Relaxed structures from a DFT study of the etch step (*F)2(*O)2(*OH)Zn → the surface without it + ZnF2(g) (ZnF2 leaving; once the site has reacted with 2 HF) on bare amorphous InGaZnO4

They can include metastable forms and reference structures, such as a clean host or a free molecule. Learned potentials proposed many of the starting structures, and made any amorphous part.

A slab (1 F, 12 Ga, 7 H, 12 In, 51 O and 12 Zn atoms), relaxed in r2SCAN+rVV10 with the first 49 atoms held:
95
Lattice="10.829 0 0 0.3179 10.7511 0 0 0 25" pbc="T T F"
H 6.159 1.301 6.038
H 9.985 6.903 6
O 6.706 1.677 6.732
H 1.831 8.44 6.737
O 10.09 6.826 6.95
O 8.868 9.608 7.05
H 6.772 5.285 7.134
O 2.513 8.651 7.381
H 3.297 10.146 7.561
Zn 3.717 7.121 7.902
Zn 6.086 3.032 8.03
O 6.423 4.947 7.963
O 2.601 5.678 8.016
In 7.698 0.346 8.124
Zn 0.766 6.134 8.088
Ga 9.493 8.29 8.071
O 3.888 10.652 8.162
O 5.386 7.717 8.442
O 4.489 2.702 9.114
O 0.259 7.92 9.051
O 1.716 3.176 9.243
Zn 1.709 9.127 9.236
Ga 4.83 9.322 9.173
O 7.258 2.042 9.269
In 2.622 1.39 9.402
H 9.552 5.044 9.396
O 10.501 5.272 9.447
O 6.345 10.305 9.376
O 8.415 7.617 9.45
In 3.377 4.463 9.578
In 6.727 6.307 9.645
O 9.246 10.389 9.787
O 0.994 0.127 9.881
O 3.435 8.629 10.243
In 5.629 1.426 10.6
O 8.09 4.944 10.619
O 4.987 5.459 10.582
Ga 10.218 0.599 10.681
O 9.913 2.411 10.734
Zn 8.079 2.971 10.749
In 10.23 7.105 10.838
In 7.68 9.351 10.783
In 0.573 3.853 10.89
O 3.678 0.929 11.12
O 2.184 5.177 11.183
Zn 4.381 7.154 11.381
O 6.287 7.765 11.385
O 6.467 2.804 11.964
Zn 2.419 8.977 11.968
O 0.602 8.449 11.93
O 6.552 0.061 12.004
O 10.428 5.533 12.196
O 8.816 8.298 12.22
Zn 5.688 4.55 12.289
O 1.498 2.452 12.415
Ga 8.702 4.98 12.423
O 9.972 0.308 12.509
Ga 2.932 1.266 12.806
O 3.234 7.314 12.921
Ga 7.102 7.49 13.1
Ga 10.23 9.283 13.057
In 2.371 5.388 13.231
O 7.157 5.65 13.162
O 9.041 3.415 13.327
O 2.899 10.247 13.293
In 10.66 2.002 13.65
O 4.267 4.577 13.606
In 6.438 1.204 13.661
O 4.376 1.693 13.885
O 5.774 8.333 14.287
Zn 3.857 8.474 14.382
O 8.302 7.783 14.591
Ga 4.711 3.288 14.85
O 1.228 4.697 14.818
O 10.73 9.605 14.798
O 6.555 2.917 14.93
O 1.412 1.498 15.004
Zn 1.889 10.401 15.001
Ga 8.305 3.359 15.059
O 7.516 10.674 15.193
O 9.398 1.914 15.391
Ga 7.068 8.963 15.427
O 2.51 8.745 15.722
Zn 9.094 0.099 15.826
O 8.875 4.933 15.872
Zn 0.745 8.187 15.926
Ga 8.68 6.773 16.047
In 1.98 3.056 16.238
Ga 10.801 5.028 16.188
O 3.927 3.335 16.44
O 10.469 6.83 16.512
O 7.516 7.958 17.036
F 9.466 9.628 17.264
O 0.525 3.835 17.376
H 8.164 8.569 17.48

A slab (1 F, 12 Ga, 7 H, 12 In, 51 O and 12 Zn atoms), relaxed in r2SCAN+rVV10 with the first 49 atoms held:
95
Lattice="10.829 0 0 0.3179 10.7511 0 0 0 25" pbc="T T F"
H 6.159 1.301 6.038
H 9.985 6.903 6
O 6.706 1.677 6.732
H 1.831 8.44 6.737
O 10.09 6.826 6.95
O 8.868 9.608 7.05
H 6.772 5.285 7.134
O 2.513 8.651 7.381
H 3.297 10.146 7.561
Zn 3.717 7.121 7.902
Zn 6.086 3.032 8.03
O 6.423 4.947 7.963
O 2.601 5.678 8.016
In 7.698 0.346 8.124
Zn 0.766 6.134 8.088
Ga 9.493 8.29 8.071
O 3.888 10.652 8.162
O 5.386 7.717 8.442
O 4.489 2.702 9.114
O 0.259 7.92 9.051
O 1.716 3.176 9.243
Zn 1.709 9.127 9.236
Ga 4.83 9.322 9.173
O 7.258 2.042 9.269
In 2.622 1.39 9.402
H 9.552 5.044 9.396
O 10.501 5.272 9.447
O 6.345 10.305 9.376
O 8.415 7.617 9.45
In 3.377 4.463 9.578
In 6.727 6.307 9.645
O 9.246 10.389 9.787
O 0.994 0.127 9.881
O 3.435 8.629 10.243
In 5.629 1.426 10.6
O 8.09 4.944 10.619
O 4.987 5.459 10.582
Ga 10.218 0.599 10.681
O 9.913 2.411 10.734
Zn 8.079 2.971 10.749
In 10.23 7.105 10.838
In 7.68 9.351 10.783
In 0.573 3.853 10.89
O 3.678 0.929 11.12
O 2.184 5.177 11.183
Zn 4.381 7.154 11.381
O 6.287 7.765 11.385
O 6.467 2.804 11.964
Zn 2.419 8.977 11.968
O 6.542 0.066 11.971
O 0.605 8.421 11.964
O 10.43 5.529 12.196
O 8.812 8.302 12.226
Zn 5.709 4.565 12.294
O 1.495 2.467 12.422
Ga 8.704 4.978 12.427
O 9.994 0.29 12.517
Ga 2.917 1.269 12.796
O 3.245 7.318 12.924
Ga 7.112 7.527 13.133
Ga 10.225 9.267 13.071
In 2.383 5.391 13.229
O 7.178 5.673 13.178
O 9.043 3.392 13.309
O 2.891 10.257 13.281
In 6.368 1.206 13.624
In 10.67 1.991 13.649
O 4.288 4.611 13.615
O 4.335 1.734 13.883
O 5.845 8.363 14.334
Zn 3.941 8.429 14.391
O 8.37 7.795 14.616
O 1.252 4.691 14.825
O 10.721 9.579 14.834
O 6.547 2.912 14.92
Ga 4.717 3.318 14.856
O 1.408 1.465 15.016
Ga 8.301 3.301 15.033
Zn 1.9 10.362 14.988
O 7.46 10.67 15.045
O 9.416 1.881 15.399
Ga 7.184 8.95 15.546
Zn 9.007 0.063 15.67
O 2.515 8.677 15.661
Zn 0.779 8.049 15.8
O 8.916 4.84 15.855
Ga 8.642 6.655 15.992
In 2.001 3.027 16.225
Ga 10.818 4.987 16.198
O 3.941 3.339 16.451
O 10.441 6.794 16.494
O 7.109 7.38 16.849
F 8.649 9.44 16.908
O 0.569 3.816 17.394
H 7.231 7.627 17.773

A slab (1 F, 12 Ga, 7 H, 12 In, 51 O and 12 Zn atoms), relaxed in r2SCAN+rVV10 with the first 49 atoms held:
95
Lattice="10.829 0 0 0.3179 10.7511 0 0 0 25" pbc="T T F"
H 6.159 1.301 6.038
H 9.985 6.903 6
O 6.706 1.677 6.732
H 1.831 8.44 6.737
O 10.09 6.826 6.95
O 8.868 9.608 7.05
H 6.772 5.285 7.134
O 2.513 8.651 7.381
H 3.297 10.146 7.561
Zn 3.717 7.121 7.902
Zn 6.086 3.032 8.03
O 6.423 4.947 7.963
O 2.601 5.678 8.016
In 7.698 0.346 8.124
Zn 0.766 6.134 8.088
Ga 9.493 8.29 8.071
O 3.888 10.652 8.162
O 5.386 7.717 8.442
O 4.489 2.702 9.114
O 0.259 7.92 9.051
O 1.716 3.176 9.243
Zn 1.709 9.127 9.236
Ga 4.83 9.322 9.173
O 7.258 2.042 9.269
In 2.622 1.39 9.402
H 9.552 5.044 9.396
O 10.501 5.272 9.447
O 6.345 10.305 9.376
O 8.415 7.617 9.45
In 3.377 4.463 9.578
In 6.727 6.307 9.645
O 9.246 10.389 9.787
O 0.994 0.127 9.881
O 3.435 8.629 10.243
In 5.629 1.426 10.6
O 8.09 4.944 10.619
O 4.987 5.459 10.582
Ga 10.218 0.599 10.681
O 9.913 2.411 10.734
Zn 8.079 2.971 10.749
In 10.23 7.105 10.838
In 7.68 9.351 10.783
In 0.573 3.853 10.89
O 3.678 0.929 11.12
O 2.184 5.177 11.183
Zn 4.381 7.154 11.381
O 6.287 7.765 11.385
O 6.467 2.804 11.964
Zn 2.419 8.977 11.968
O 0.6 8.444 11.932
O 6.549 0.067 12.006
O 10.414 5.49 12.194
O 8.826 8.268 12.167
Zn 5.68 4.551 12.283
O 1.496 2.469 12.423
Ga 8.684 4.97 12.436
O 9.907 0.303 12.497
Ga 2.922 1.268 12.775
O 3.253 7.349 12.933
Ga 7.09 7.516 13.141
Ga 10.189 9.244 13.053
In 2.37 5.455 13.221
O 7.143 5.648 13.166
O 2.813 10.296 13.269
O 9.005 3.372 13.403
In 10.612 1.99 13.564
O 4.243 4.575 13.59
In 6.405 1.165 13.688
O 4.34 1.679 13.898
O 5.748 8.444 14.251
Zn 3.835 8.459 14.476
O 8.317 7.86 14.555
O 10.678 9.653 14.748
Ga 4.655 3.29 14.836
O 1.236 4.797 14.813
O 6.494 2.906 14.945
O 1.166 1.495 15.042
Zn 1.81 10.394 14.955
Ga 8.181 3.498 15.09
O 7.588 10.694 15.217
Ga 7.028 8.967 15.505
O 9.286 2.058 15.715
O 2.451 8.785 15.744
O 8.791 5.069 15.783
Zn 9.116 0.027 15.86
In 1.886 3.1 16.135
Ga 10.703 5.149 16.061
Ga 8.576 6.926 16.157
Zn 0.627 8.448 16.242
H 9.953 2.487 16.339
O 3.817 3.334 16.408
O 10.417 6.892 16.542
O 0.16 3.646 17.034
O 7.365 7.974 16.997
F 10.434 9.9 17.255

A slab (2 F, 12 Ga, 8 H, 12 In, 51 O and 12 Zn atoms), relaxed in r2SCAN+rVV10 with the first 49 atoms held:
97
Lattice="10.829 0 0 0.3179 10.7511 0 0 0 25" pbc="T T F"
H 6.159 1.301 6.038
H 9.985 6.903 6
O 6.706 1.677 6.732
H 1.831 8.44 6.737
O 10.09 6.826 6.95
O 8.868 9.608 7.05
H 6.772 5.285 7.134
O 2.513 8.651 7.381
H 3.297 10.146 7.561
Zn 3.717 7.121 7.902
Zn 6.086 3.032 8.03
O 6.423 4.947 7.963
O 2.601 5.678 8.016
In 7.698 0.346 8.124
Zn 0.766 6.134 8.088
Ga 9.493 8.29 8.071
O 3.888 10.652 8.162
O 5.386 7.717 8.442
O 4.489 2.702 9.114
O 0.259 7.92 9.051
O 1.716 3.176 9.243
Zn 1.709 9.127 9.236
Ga 4.83 9.322 9.173
O 7.258 2.042 9.269
In 2.622 1.39 9.402
H 9.552 5.044 9.396
O 10.501 5.272 9.447
O 6.345 10.305 9.376
O 8.415 7.617 9.45
In 3.377 4.463 9.578
In 6.727 6.307 9.645
O 9.246 10.389 9.787
O 0.994 0.127 9.881
O 3.435 8.629 10.243
In 5.629 1.426 10.6
O 8.09 4.944 10.619
O 4.987 5.459 10.582
Ga 10.218 0.599 10.681
O 9.913 2.411 10.734
Zn 8.079 2.971 10.749
In 10.23 7.105 10.838
In 7.68 9.351 10.783
In 0.573 3.853 10.89
O 3.678 0.929 11.12
O 2.184 5.177 11.183
Zn 4.381 7.154 11.381
O 6.287 7.765 11.385
O 6.467 2.804 11.964
Zn 2.419 8.977 11.968
O 0.591 8.441 11.933
O 6.512 0.06 11.956
O 10.413 5.489 12.198
O 8.801 8.271 12.219
Zn 5.704 4.573 12.288
O 1.5 2.464 12.417
Ga 8.692 4.949 12.444
O 9.939 0.288 12.494
Ga 2.929 1.262 12.785
O 3.28 7.358 12.942
Ga 10.191 9.248 13.075
In 2.405 5.456 13.222
O 7.177 5.674 13.185
Ga 7.112 7.544 13.154
O 2.845 10.279 13.28
O 9.011 3.317 13.375
In 6.425 1.222 13.605
In 10.637 1.954 13.573
O 4.282 4.599 13.604
O 4.354 1.711 13.884
O 5.828 8.496 14.309
Zn 3.898 8.477 14.47
O 8.343 7.856 14.646
Ga 4.692 3.306 14.846
O 1.306 4.78 14.832
O 10.705 9.591 14.77
O 7.797 10.726 14.852
O 1.235 1.467 15.014
O 6.52 2.915 14.957
Zn 1.82 10.347 14.974
Ga 8.233 3.396 15.083
Ga 7.171 9.095 15.473
O 9.363 2.012 15.742
O 8.912 4.955 15.724
O 2.503 8.735 15.74
Zn 9.482 10.711 15.97
In 1.948 3.043 16.135
Ga 10.799 5.109 16.093
Ga 8.605 6.746 16.064
Zn 0.678 8.397 16.254
H 10.016 2.457 16.364
O 3.871 3.325 16.428
O 10.41 6.852 16.574
O 7.005 7.24 16.821
O 0.254 3.62 17.08
F 8.065 9.566 17.053
F 10.824 10.003 17.251
H 7.029 7.474 17.754

A slab (2 F, 12 Ga, 8 H, 12 In, 51 O and 12 Zn atoms), relaxed in r2SCAN+rVV10 with the first 49 atoms held:
97
Lattice="10.829 0 0 0.3179 10.7511 0 0 0 25" pbc="T T F"
H 6.159 1.301 6.038
H 9.985 6.903 6
O 6.706 1.677 6.732
H 1.831 8.44 6.737
O 10.09 6.826 6.95
O 8.868 9.608 7.05
H 6.772 5.285 7.134
O 2.513 8.651 7.381
H 3.297 10.146 7.561
Zn 3.717 7.121 7.902
Zn 6.086 3.032 8.03
O 6.423 4.947 7.963
O 2.601 5.678 8.016
In 7.698 0.346 8.124
Zn 0.766 6.134 8.088
Ga 9.493 8.29 8.071
O 3.888 10.652 8.162
O 5.386 7.717 8.442
O 4.489 2.702 9.114
O 0.259 7.92 9.051
O 1.716 3.176 9.243
Zn 1.709 9.127 9.236
Ga 4.83 9.322 9.173
O 7.258 2.042 9.269
In 2.622 1.39 9.402
H 9.552 5.044 9.396
O 10.501 5.272 9.447
O 6.345 10.305 9.376
O 8.415 7.617 9.45
In 3.377 4.463 9.578
In 6.727 6.307 9.645
O 9.246 10.389 9.787
O 0.994 0.127 9.881
O 3.435 8.629 10.243
In 5.629 1.426 10.6
O 8.09 4.944 10.619
O 4.987 5.459 10.582
Ga 10.218 0.599 10.681
O 9.913 2.411 10.734
Zn 8.079 2.971 10.749
In 10.23 7.105 10.838
In 7.68 9.351 10.783
In 0.573 3.853 10.89
O 3.678 0.929 11.12
O 2.184 5.177 11.183
Zn 4.381 7.154 11.381
O 6.287 7.765 11.385
O 6.467 2.804 11.964
Zn 2.419 8.977 11.968
O 6.542 0.062 12.026
O 0.612 8.349 12.015
O 10.406 5.459 12.179
O 8.822 8.247 12.192
Zn 5.671 4.566 12.323
O 10.083 0.189 12.431
O 1.458 2.514 12.514
Ga 8.673 4.976 12.475
Ga 2.907 1.309 12.737
O 3.22 7.353 12.912
Ga 10.19 9.2 13.116
In 2.32 5.472 13.22
O 7.142 5.687 13.174
Ga 7.071 7.548 13.156
O 2.735 10.367 13.235
In 10.444 1.972 13.416
O 8.993 3.457 13.558
O 4.214 4.633 13.615
In 6.419 1.247 13.677
O 4.32 1.755 13.812
F 8.478 0.962 14.329
O 5.634 8.283 14.252
Zn 3.756 8.389 14.505
O 8.194 8.082 14.62
Ga 4.58 3.306 14.838
O 1.18 4.871 14.833
O 10.662 9.644 14.81
Zn 1.747 10.421 14.871
O 6.428 2.974 14.988
O 0.663 1.456 15.194
Ga 8.136 3.532 15.258
O 6.512 10.699 15.501
Ga 6.734 8.869 15.618
O 8.765 5.2 15.762
O 2.465 8.875 15.769
Zn 9.742 0.54 15.984
In 1.686 3.102 16.084
Ga 10.666 5.281 16.092
Ga 8.54 7.037 16.162
H 6.271 0.474 16.306
O 3.635 3.171 16.344
Zn 0.655 8.527 16.306
O 8.988 2.342 16.435
O 10.369 7.027 16.568
H 9.691 2.867 16.916
O 7.223 7.896 17.061
O 0.179 3.88 17.18
F 10.759 10.12 17.338

A slab (12 Ga, 8 H, 12 In, 51 O and 11 Zn atoms), relaxed in r2SCAN+rVV10 with the first 49 atoms held:
94
Lattice="10.829 0 0 0.3179 10.7511 0 0 0 25" pbc="T T F"
H 6.159 1.301 6.038
H 9.985 6.903 6
O 6.706 1.677 6.732
H 1.832 8.44 6.737
O 10.09 6.826 6.95
O 8.868 9.608 7.05
H 6.772 5.285 7.134
O 2.513 8.651 7.381
H 3.297 10.146 7.561
Zn 3.717 7.121 7.902
Zn 6.086 3.032 8.03
O 6.423 4.947 7.963
O 2.601 5.678 8.016
In 7.698 0.346 8.124
Zn 0.766 6.134 8.088
Ga 9.493 8.29 8.071
O 3.888 10.652 8.162
O 5.386 7.717 8.442
O 4.489 2.702 9.114
O 0.259 7.92 9.051
O 1.716 3.176 9.243
Zn 1.709 9.127 9.236
Ga 4.83 9.322 9.173
O 7.258 2.042 9.269
In 2.622 1.39 9.402
H 9.552 5.044 9.396
O 10.501 5.272 9.447
O 8.415 7.617 9.45
O 6.345 10.305 9.376
In 3.377 4.463 9.578
In 6.727 6.307 9.645
O 9.246 10.39 9.787
O 0.994 0.127 9.881
O 3.435 8.628 10.243
In 5.629 1.426 10.6
O 8.09 4.944 10.619
O 4.987 5.459 10.582
Ga 10.218 0.599 10.681
O 9.913 2.411 10.734
Zn 8.079 2.971 10.749
In 10.23 7.105 10.838
In 7.68 9.351 10.783
In 0.573 3.853 10.89
O 3.678 0.929 11.12
O 2.184 5.177 11.183
Zn 4.381 7.154 11.381
O 6.286 7.765 11.385
O 6.467 2.804 11.964
Zn 2.419 8.978 11.968
O 0.61 8.446 11.886
O 6.553 0.072 12.012
O 10.437 5.51 12.198
O 8.835 8.271 12.169
Zn 5.705 4.582 12.288
O 1.436 2.437 12.449
Ga 8.709 4.984 12.417
O 9.927 0.252 12.523
Ga 2.887 1.268 12.781
O 3.269 7.352 12.934
Ga 7.169 7.537 13.123
Ga 10.241 9.197 13.108
In 2.378 5.452 13.219
O 7.181 5.67 13.176
O 8.993 3.384 13.335
O 2.903 10.264 13.281
In 6.354 1.28 13.606
O 4.271 4.627 13.594
In 10.558 1.918 13.656
O 4.307 1.748 13.883
O 5.892 8.493 14.243
Zn 3.986 8.519 14.373
O 8.422 7.889 14.555
Ga 4.652 3.345 14.849
O 1.283 4.789 14.844
O 10.917 9.351 14.765
O 6.493 2.965 14.923
O 1.225 1.431 15.045
Ga 8.192 3.556 15.026
Zn 1.832 10.317 14.959
O 7.089 0.03 15.224
O 9.218 2.055 15.546
Ga 7.155 8.958 15.526
H 7.815 0.478 15.693
O 2.683 8.733 15.733
O 8.844 5.086 15.785
Zn 0.994 7.971 15.815
In 1.919 3.029 16.141
Ga 10.736 5.041 16.106
Ga 8.733 6.956 16.141
H 9.827 2.295 16.28
O 3.84 3.352 16.431
O 10.563 6.821 16.556
O 7.549 8.013 17.022
O 0.22 3.575 17.089

A slab (12 Ga, 8 H, 12 In, 51 O and 11 Zn atoms), relaxed in r2SCAN+rVV10 with the first 49 atoms held:
94
Lattice="10.829 0 0 0.3179 10.7511 0 0 0 25" pbc="T T F"
H 6.159 1.301 6.038
H 9.985 6.903 6
O 6.706 1.677 6.732
H 1.831 8.44 6.737
O 10.09 6.826 6.95
O 8.868 9.608 7.05
H 6.772 5.285 7.134
O 2.513 8.651 7.381
H 3.297 10.146 7.561
Zn 3.717 7.121 7.902
Zn 6.086 3.032 8.03
O 6.423 4.947 7.963
O 2.601 5.678 8.016
In 7.698 0.346 8.124
Zn 0.766 6.134 8.088
Ga 9.493 8.29 8.071
O 3.888 10.652 8.162
O 5.386 7.717 8.442
O 4.489 2.702 9.114
O 0.259 7.92 9.051
O 1.716 3.176 9.243
Zn 1.709 9.127 9.236
Ga 4.83 9.322 9.173
O 7.258 2.042 9.269
In 2.622 1.39 9.402
H 9.552 5.044 9.396
O 10.501 5.272 9.447
O 6.345 10.305 9.376
O 8.415 7.617 9.45
In 3.377 4.463 9.578
In 6.727 6.307 9.645
O 9.246 10.389 9.787
O 0.994 0.127 9.881
O 3.435 8.629 10.243
In 5.629 1.426 10.6
O 8.09 4.944 10.619
O 4.987 5.459 10.582
Ga 10.218 0.599 10.681
O 9.913 2.411 10.734
Zn 8.079 2.971 10.749
In 10.23 7.105 10.838
In 7.68 9.351 10.783
In 0.573 3.853 10.89
O 3.678 0.929 11.12
O 2.184 5.177 11.183
Zn 4.381 7.154 11.381
O 6.287 7.765 11.385
O 6.467 2.804 11.964
Zn 2.419 8.977 11.968
O 0.625 8.417 11.9
O 6.548 0.071 12.013
O 10.443 5.523 12.21
O 8.839 8.276 12.164
Zn 5.732 4.591 12.274
Ga 8.708 4.995 12.419
O 9.952 0.221 12.518
O 1.423 2.423 12.473
Ga 2.89 1.265 12.796
O 3.289 7.354 12.944
Ga 7.187 7.55 13.12
Ga 10.254 9.177 13.114
In 2.417 5.455 13.2
O 7.179 5.695 13.165
O 8.976 3.38 13.266
O 2.972 10.236 13.279
In 6.37 1.282 13.608
O 4.298 4.64 13.589
In 10.53 1.873 13.701
O 4.312 1.766 13.91
O 5.958 8.532 14.259
Zn 4.047 8.529 14.361
O 8.486 7.877 14.544
Ga 4.715 3.377 14.849
O 1.327 4.73 14.825
O 10.963 9.316 14.766
O 6.522 2.956 14.936
Zn 1.885 10.254 14.948
O 1.333 1.366 15
Ga 8.266 3.441 15.009
O 7.217 0.05 15.195
O 9.377 2.08 15.509
Ga 7.257 8.989 15.52
H 7.984 0.514 15.593
O 8.872 5.056 15.727
O 2.734 8.679 15.734
Zn 1.037 7.938 15.813
In 2.018 2.963 15.996
Ga 10.734 5.023 15.959
Ga 8.764 6.927 16.121
O 3.866 3.461 16.426
O 10.613 6.759 16.537
H 10.376 2.818 16.606
O 0.22 3.489 16.987
O 7.624 8.018 17.014

A molecule (2 F and 1 Zn atoms), relaxed in r2SCAN+rVV10:
3
pbc="F F F"
Zn 0.001 0 -0.001
F 1.19 0.502 1.122
F -1.191 -0.502 -1.121
